Relaxed structures: I-42d CuAlS2(110) on Cc Cu2SiSe3(010)

1 cell of CuAlS2(110) on 1 of Cu2SiSe3(010), with [1-1-1] along [100]; the film is strained by +4.3% and +3.4% in the plane and −2.7% along its normal. The learned potential PET-MAD placed the film on the substrate, for up to three pairs of terminations. DFT then relaxed up to 6 Å on each side of the interface, with the rest of the substrate held and the rest of the film rigid, and the same atoms of each slab alone.

The interface (10 Al, 26 Cu, 20 S, 24 Se and 8 Si atoms), relaxed in r2SCAN+rVV10:
88
Lattice="6.6531 0 0 2.1079 6.3166 0 0 0 53.76" pbc="T T F"
Se 4.475 5.409 6.799
Se 6.721 2.44 6.957
Si 4.844 3.396 7.653
Cu 0.564 0.263 7.803
Cu 5.365 6.154 8.898
Se 3.399 2.298 8.951
Cu 1.105 3.074 9.044
Se 7.728 5.5 9.17
Cu 4.363 3.161 10.959
Se 4.387 5.552 11.013
Si 2.21 6.156 10.987
Se 6.661 2.242 11.066
Se 7.708 5.404 12.911
Se 3.349 2.386 12.98
Si 1.179 3.006 12.982
Cu 5.435 6.314 13.006
Se 6.693 2.358 14.819
Cu 2.163 6.3 14.854
Cu 4.435 3.141 14.97
Se 4.42 5.517 15.005
Cu 1.054 3.156 16.818
Se 7.73 5.544 16.844
Si 5.559 6.164 16.843
Se 3.327 2.246 16.913
Se 6.676 2.386 18.823
Si 4.506 3.006 18.824
Se 4.381 5.404 18.754
Cu 2.108 6.314 18.849
Se 3.366 2.358 20.662
Cu 5.489 6.3 20.697
Cu 1.109 3.141 20.813
Se 7.747 5.517 20.848
Cu 4.381 3.156 22.661
Se 4.403 5.544 22.687
Si 2.233 6.164 22.686
Se 6.654 2.246 22.756
Se 3.345 2.356 24.625
Se 7.705 5.393 24.603
Si 1.188 2.991 24.667
Cu 5.422 6.291 24.71
Se 6.695 2.355 26.509
Cu 2.205 6.292 26.526
Cu 4.436 3.083 26.592
Se 4.429 5.458 26.701
Si 3.325 0.011 28.53
Cu 1.12 3.029 28.543
Se 7.649 5.485 28.484
Se 3.396 2.272 28.562
S 4.415 5.506 30.334
Al 0.113 0.008 30.391
S 6.705 2.291 30.428
Cu 4.553 3.165 30.474
Al 1.183 3.136 32.21
S 7.783 5.442 32.187
Cu 5.58 6.301 32.185
S 3.34 2.347 32.258
S 6.669 2.354 34.008
Al 4.507 3.147 34.031
S 4.453 5.453 34.037
Cu 2.249 6.312 34.032
S 3.391 2.297 35.823
Cu 1.193 3.15 35.842
Al 5.559 6.305 35.846
S 7.723 5.505 35.869
S 4.396 5.504 37.636
S 6.718 2.298 37.682
Cu 4.52 3.152 37.662
Al 2.232 6.305 37.658
S 3.342 2.346 39.499
Al 1.178 3.146 39.476
S 7.771 5.456 39.453
Cu 5.574 6.308 39.472
S 6.668 2.346 41.266
Al 4.505 3.147 41.288
S 4.445 5.457 41.312
Cu 2.247 6.31 41.293
S 3.36 2.269 43.058
S 7.729 5.514 43.106
Al 5.551 6.276 43.122
Cu 1.182 3.161 43.218
Al 0.106 0.025 44.931
S 4.355 5.481 44.892
S 6.585 2.304 44.974
Cu 4.153 3.121 45.056
Al 1.613 3.287 46.089
Cu 3.74 0.249 46.208
S 7.795 5.415 46.673
S 3.317 2.303 46.987

The strained slab of I-42d CuAlS2(110) alone (10 Al, 10 Cu and 20 S atoms), relaxed in r2SCAN+rVV10:
40
Lattice="6.6531 0 0 2.1079 6.3166 0 0 0 30.24" pbc="T T F"
S 4.385 5.477 6.688
S 6.734 2.272 6.991
Cu 4.77 3.411 7.444
Al 0.545 0.136 7.562
Cu 5.248 6.285 8.619
Al 1.148 3.175 8.745
S 7.643 5.463 8.705
S 3.296 2.331 8.794
Cu 2.196 6.315 10.5
S 6.663 2.364 10.572
Al 4.486 3.124 10.571
S 4.412 5.433 10.621
S 3.38 2.3 12.375
Cu 1.182 3.153 12.395
S 7.712 5.508 12.422
Al 5.548 6.308 12.398
S 6.707 2.301 14.234
Cu 4.509 3.155 14.215
S 4.385 5.507 14.188
Al 2.221 6.308 14.211
Al 1.167 3.149 16.028
S 7.76 5.459 16.006
Cu 5.562 6.311 16.025
S 3.331 2.349 16.052
S 6.657 2.349 17.819
Al 4.494 3.15 17.841
Cu 2.236 6.313 17.845
S 4.434 5.46 17.865
S 3.349 2.272 19.611
S 7.718 5.517 19.658
Al 5.54 6.278 19.675
Cu 1.171 3.164 19.771
S 4.344 5.484 21.444
Al 0.095 0.028 21.483
S 6.574 2.307 21.526
Cu 4.142 3.124 21.609
Al 1.601 3.29 22.641
Cu 3.729 0.252 22.761
S 7.784 5.418 23.226
S 3.306 2.306 23.54
